Relaxed structures from a DFT study of perovskite SrTiO3 with 1 Ta for Ti and 1 N for O in 4 formula units; lowest arrangement found, stress-free

They can include metastable forms, forms that only their symmetry keeps from distorting, and reference structures, such as a clean host or a free molecule. Many lattices were held, and may come from another functional. Learned potentials proposed many of the starting structures, and made any amorphous part.

A crystal, started in the perovskite structure (Sr4TaTi3NO11), loosely relaxed in PBEsol with the lattice free:
{"group": "P4", "cell": {"a": 5.503, "c": 7.981}, "sites": [["N", "1a", 0, 0, 0.0001], ["O", "1a", 0, 0, 0.5035], ["O", "1b", 0.5, 0.5, 0.0079], ["O", "1b", 0.5, 0.5, 0.5036], ["O", "4d", 0.2084, 0.2979, 0.2567], ["O", "4d", 0.232, 0.7284, 0.7504], ["Sr", "2c", 0, 0.5, 0.5084], ["Sr", "2c", 0, 0.5, 0.9873], ["Ta", "1a", 0, 0, 0.2416], ["Ti", "1a", 0, 0, 0.7552], ["Ti", "1b", 0.5, 0.5, 0.2421], ["Ti", "1b", 0.5, 0.5, 0.7379]]}

A crystal, started in the perovskite structure (1 N, 11 O, 4 Sr, 1 Ta and 3 Ti atoms), loosely relaxed in PBEsol with the lattice free:
20
Lattice="3.896 3.983 -0.002 3.9006 -3.9874 -0.0001 0.0021 0.0019 -7.7994" pbc="T T T"
O 2.204 -1.955 -7.755
O 5.565 -1.987 -7.75
Sr 3.889 -0.029 -7.784
Sr 3.925 3.957 -7.796
O 3.879 2.025 -6.085
Ti 1.966 1.92 -5.899
O 1.936 0.033 -5.84
O 5.818 0.045 -5.819
Ti 5.87 1.922 -5.846
O 3.866 -1.972 -5.575
Sr 0.016 -0.006 -3.935
Sr 3.878 -0.012 -3.933
O 2.193 1.976 -3.891
O 5.551 2.044 -3.912
O 3.894 -1.939 -2.216
Ti 5.854 -1.946 -2.002
Ta 5.839 1.911 -1.951
O 1.879 0.01 -1.908
N 5.872 -0.019 -1.936
O 3.87 1.952 -1.642

A crystal, started in the perovskite structure (Sr4TaTi3NO11), relaxed in PBEsol with the lattice free:
{"group": "P4", "cell": {"a": 5.502, "c": 7.986}, "sites": [["N", "1a", 0, 0, 0.0072], ["O", "1a", 0, 0, 0.5072], ["O", "1b", 0.5, 0.5, 0.0066], ["O", "1b", 0.5, 0.5, 0.5045], ["O", "4d", 0.2068, 0.2994, 0.261], ["O", "4d", 0.234, 0.7304, 0.7547], ["Sr", "2c", 0, 0.5, 0.0016], ["Sr", "2c", 0, 0.5, 0.5241], ["Ta", "1a", 0, 0, 0.2542], ["Ti", "1a", 0, 0, 0.7695], ["Ti", "1b", 0.5, 0.5, 0.2727], ["Ti", "1b", 0.5, 0.5, 0.7703]]}

A crystal, started in the perovskite structure (Sr4TaTi3NO11), relaxed in r2SCAN+rVV10 with the lattice free:
{"group": "P4", "cell": {"a": 5.516, "c": 7.98}, "sites": [["N", "1a", 0, 0, 0.0075], ["O", "1a", 0, 0, 0.5073], ["O", "1b", 0.5, 0.5, 0.0068], ["O", "1b", 0.5, 0.5, 0.5046], ["O", "4d", 0.21, 0.296, 0.2614], ["O", "4d", 0.2387, 0.735, 0.755], ["Sr", "2c", 0, 0.5, 0.0016], ["Sr", "2c", 0, 0.5, 0.5236], ["Ta", "1a", 0, 0, 0.2537], ["Ti", "1a", 0, 0, 0.7693], ["Ti", "1b", 0.5, 0.5, 0.2721], ["Ti", "1b", 0.5, 0.5, 0.7696]]}

A crystal, started in the perovskite structure (Sr4TaTi3NO11), relaxed in LDA with the lattice free:
{"group": "P4", "cell": {"a": 5.453, "c": 7.907}, "sites": [["N", "1a", 0, 0, 0.0072], ["O", "1a", 0, 0, 0.5092], ["O", "1b", 0.5, 0.5, 0.0085], ["O", "1b", 0.5, 0.5, 0.5063], ["O", "4d", 0.204, 0.3027, 0.2621], ["O", "4d", 0.2319, 0.7284, 0.7554], ["Sr", "2c", 0, 0.5, 0.0005], ["Sr", "2c", 0, 0.5, 0.5231], ["Ta", "1a", 0, 0, 0.2533], ["Ti", "1a", 0, 0, 0.767], ["Ti", "1b", 0.5, 0.5, 0.2702], ["Ti", "1b", 0.5, 0.5, 0.7675]]}
